Relaxed point defects in LaRu2AsN (Cmcm)

Each is one defect in a periodic cell, named by the atoms that it adds and removes. Nearby atoms may have rearranged, and its site needn't be the most stable one. Unless it was free, the lattice is the bulk crystal's, which may come from another functional.

One interstitial He atom (As10HeLa10N10Ru20), relaxed in r2SCAN with the lattice free:
51
Lattice="1.9801 5.6313 7.3009 -3.9627 0.0209 -14.6175 -7.8929 -0.0083 7.3" pbc="T T T"
Ru -3.951 1.885 -11.352
N -3.963 0.039 -10.93
La -5.914 0.544 -9.151
As -3.956 3.087 -9.141
He -9.881 0.035 -7.308
N -7.736 0.025 -7.294
N -3.965 0.028 -7.308
Ru -7.871 1.851 -6.935
Ru -3.958 1.872 -6.931
As -5.933 2.615 -5.478
As -1.997 2.621 -5.492
La -3.973 5.158 -5.469
Ru -7.901 1.888 -4.028
Ru -3.968 1.871 -4.044
N -3.953 0.025 -3.652
N -7.88 0.044 -3.614
Ru -5.937 3.817 -3.268
Ru -2.017 3.805 -3.259
La -9.867 0.548 -1.798
La -5.936 0.535 -1.821
La -1.996 0.538 -1.85
As -7.905 3.118 -1.811
As -3.967 3.072 -1.828
Ru -9.908 3.844 -0.385
Ru -5.892 3.837 -0.372
Ru -1.972 3.814 -0.378
N -7.899 0.02 -0.001
N -3.942 0.023 0.005
N -0.17 0.025 -0.01
Ru -0.035 1.845 0.369
Ru -7.901 1.881 0.375
Ru -3.954 1.867 0.376
As -5.919 2.598 1.831
As -1.959 2.609 1.825
La -3.93 5.143 1.847
La 0.01 5.146 1.819
La -7.89 5.084 2.059
Ru -7.925 1.867 3.252
Ru -3.908 1.876 3.256
N -7.918 -0.004 3.611
N -3.944 0.011 3.628
Ru -5.894 3.805 4.046
Ru -1.96 3.81 4.041
La -5.929 0.588 5.24
As -7.9 3.074 5.467
As -3.928 3.06 5.489
Ru -5.917 3.79 6.922
Ru -1.965 3.809 6.929
As -5.914 2.554 9.109
La -3.952 5.125 9.096
Ru -5.919 3.784 11.327
